Relaxed structures: Hf2GaC

Films of Hf2GaC with (11-20) faces were cut to different thicknesses. Each has the bulk's composition, and bare surfaces. Indices refer to the conventional cell of the ordered crystal (P63/mmc). The in-plane lattice was held at the bulk's, and all atoms relaxed.

The (11-20) surface of Hf2GaC (P63/mmc), 4.9 Å film, relaxed in r2SCAN:
24
Lattice="13.9219 0 0 0 5.6799 0 0 0 16.254" pbc="T T F"
Hf 1.168 1.051 6.559
Hf 5.793 1.051 6.559
C 0 2.84 6.615
C 6.961 2.84 6.615
Hf 8.129 4.629 6.559
Hf 12.754 4.629 6.559
Ga 10.441 0.543 6.782
Ga 3.48 5.137 6.782
C 0 0 8.127
C 6.961 0 8.127
Ga 3.48 1.84 8.127
Hf 8.275 1.912 8.127
Hf 12.608 1.912 8.127
Hf 1.314 3.767 8.127
Hf 5.647 3.767 8.127
Ga 10.441 3.84 8.127
Ga 10.441 0.543 9.472
Ga 3.48 5.137 9.472
C 0 2.84 9.639
C 6.961 2.84 9.639
Hf 1.168 1.051 9.695
Hf 5.793 1.051 9.695
Hf 8.129 4.629 9.695
Hf 12.754 4.629 9.695

The (11-20) surface of Hf2GaC (P63/mmc), 4.9 Å film, relaxed in PBEsol:
24
Lattice="13.8916 0 0 0 5.6351 0 0 0 16.254" pbc="T T F"
Hf 1.175 1.035 6.581
Hf 5.771 1.035 6.581
C 0 2.818 6.618
C 6.946 2.818 6.618
Hf 8.121 4.6 6.581
Hf 12.717 4.6 6.581
Ga 10.419 0.575 6.783
Ga 3.473 5.06 6.783
C 0 0 8.127
C 6.946 0 8.127
Ga 3.473 1.847 8.127
Hf 8.245 1.898 8.127
Hf 12.592 1.898 8.127
Hf 1.299 3.737 8.127
Hf 5.646 3.737 8.127
Ga 10.419 3.788 8.127
Ga 10.419 0.575 9.471
Ga 3.473 5.06 9.471
C 0 2.818 9.636
C 6.946 2.818 9.636
Hf 1.175 1.035 9.674
Hf 5.771 1.035 9.674
Hf 8.121 4.6 9.674
Hf 12.717 4.6 9.674

The (11-20) surface of Hf2GaC (P63/mmc), 6.5 Å film, relaxed in r2SCAN:
32
Lattice="13.9219 0 0 0 5.6799 0 0 0 17.881" pbc="T T F"
Hf 1.165 1.066 6.522
Hf 5.796 1.066 6.522
Hf 8.126 4.614 6.522
Hf 12.757 4.614 6.522
C 0 2.84 6.625
C 6.961 2.84 6.625
Ga 10.441 0.432 7.2
Ga 3.48 5.248 7.2
Ga 3.48 2.025 7.901
Ga 10.441 3.655 7.901
C 0 0 8.043
C 6.961 0 8.043
Hf 8.247 1.917 8.155
Hf 12.635 1.917 8.155
Hf 1.287 3.763 8.155
Hf 5.674 3.763 8.155
Hf 1.287 0.923 9.726
Hf 5.674 0.923 9.726
Hf 8.247 4.757 9.726
Hf 12.635 4.757 9.726
C 0 2.84 9.838
C 6.961 2.84 9.838
Ga 10.441 0.815 9.98
Ga 3.48 4.865 9.98
Ga 3.48 2.408 10.681
Ga 10.441 3.272 10.681
C 0 0 11.257
C 6.961 0 11.257
Hf 8.126 1.774 11.359
Hf 12.757 1.774 11.359
Hf 1.165 3.906 11.359
Hf 5.796 3.906 11.359

The (11-20) surface of Hf2GaC (P63/mmc), 6.5 Å film, relaxed in PBEsol:
32
Lattice="13.8916 0 0 0 5.6351 0 0 0 17.881" pbc="T T F"
Hf 1.168 1.049 6.549
Hf 5.778 1.049 6.549
Hf 8.114 4.586 6.549
Hf 12.723 4.586 6.549
C 0 2.818 6.626
C 6.946 2.818 6.626
Ga 10.419 0.444 7.223
Ga 3.473 5.191 7.223
Ga 3.473 2.024 7.897
Ga 10.419 3.612 7.897
C 0 0 8.058
C 6.946 0 8.058
Hf 8.219 1.9 8.162
Hf 12.619 1.9 8.162
Hf 1.273 3.735 8.162
Hf 5.673 3.735 8.162
Hf 1.273 0.918 9.719
Hf 5.673 0.918 9.719
Hf 8.219 4.717 9.719
Hf 12.619 4.717 9.719
C 0 2.818 9.823
C 6.946 2.818 9.823
Ga 10.419 0.794 9.984
Ga 3.473 4.841 9.984
Ga 3.473 2.374 10.659
Ga 10.419 3.261 10.659
C 0 0 11.255
C 6.946 0 11.255
Hf 8.114 1.768 11.332
Hf 12.723 1.768 11.332
Hf 1.168 3.867 11.332
Hf 5.778 3.867 11.332

The (11-20) surface of Hf2GaC (P63/mmc), 8.1 Å film, relaxed in r2SCAN:
40
Lattice="13.9219 0 0 0 5.6799 0 0 0 19.5081" pbc="T T F"
Hf 1.181 1.06 6.521
Hf 5.78 1.06 6.521
Hf 8.142 4.62 6.521
Hf 12.741 4.62 6.521
C 0 2.84 6.587
C 6.961 2.84 6.587
Ga 10.441 0.402 7.246
Ga 3.48 5.278 7.246
Ga 3.48 2.076 7.861
Ga 10.441 3.604 7.861
C 0 0 8.072
C 6.961 0 8.072
Hf 8.204 1.898 8.117
Hf 12.678 1.898 8.117
Hf 1.244 3.782 8.117
Hf 5.717 3.782 8.117
Hf 1.31 0.923 9.754
Hf 5.651 0.923 9.754
Ga 10.441 1.356 9.754
C 0 2.84 9.754
C 6.961 2.84 9.754
Ga 3.48 4.323 9.754
Hf 8.271 4.756 9.754
Hf 12.612 4.756 9.754
C 0 0 11.436
C 6.961 0 11.436
Hf 8.204 1.898 11.391
Hf 12.678 1.898 11.391
Hf 1.244 3.782 11.391
Hf 5.717 3.782 11.391
Ga 3.48 2.076 11.647
Ga 10.441 3.604 11.647
Ga 10.441 0.402 12.262
Ga 3.48 5.278 12.262
C 0 2.84 12.921
C 6.961 2.84 12.921
Hf 1.181 1.06 12.987
Hf 5.78 1.06 12.987
Hf 8.142 4.62 12.987
Hf 12.741 4.62 12.987

The (11-20) surface of Hf2GaC (P63/mmc), 8.1 Å film, relaxed in PBEsol:
40
Lattice="13.8916 0 0 0 5.6351 0 0 0 19.5081" pbc="T T F"
Hf 1.182 1.04 6.559
Hf 5.764 1.04 6.559
C 0 2.818 6.598
C 6.946 2.818 6.598
Hf 8.128 4.595 6.559
Hf 12.71 4.595 6.559
Ga 10.419 0.425 7.245
Ga 3.473 5.21 7.245
Ga 3.473 2.058 7.892
Ga 10.419 3.577 7.892
C 0 0 8.093
C 6.946 0 8.093
Hf 8.183 1.885 8.127
Hf 12.654 1.885 8.127
Hf 1.237 3.75 8.127
Hf 5.708 3.75 8.127
Hf 1.299 0.918 9.754
Hf 5.647 0.918 9.754
Ga 10.419 1.329 9.754
C 0 2.818 9.754
C 6.946 2.818 9.754
Ga 3.473 4.306 9.754
Hf 8.245 4.717 9.754
Hf 12.593 4.717 9.754
C 0 0 11.415
C 6.946 0 11.415
Hf 8.183 1.885 11.381
Hf 12.654 1.885 11.381
Hf 1.237 3.75 11.381
Hf 5.708 3.75 11.381
Ga 3.473 2.058 11.616
Ga 10.419 3.577 11.616
Ga 10.419 0.425 12.263
Ga 3.473 5.21 12.263
Hf 1.182 1.04 12.949
Hf 5.764 1.04 12.949
C 0 2.818 12.91
C 6.946 2.818 12.91
Hf 8.128 4.595 12.949
Hf 12.71 4.595 12.949
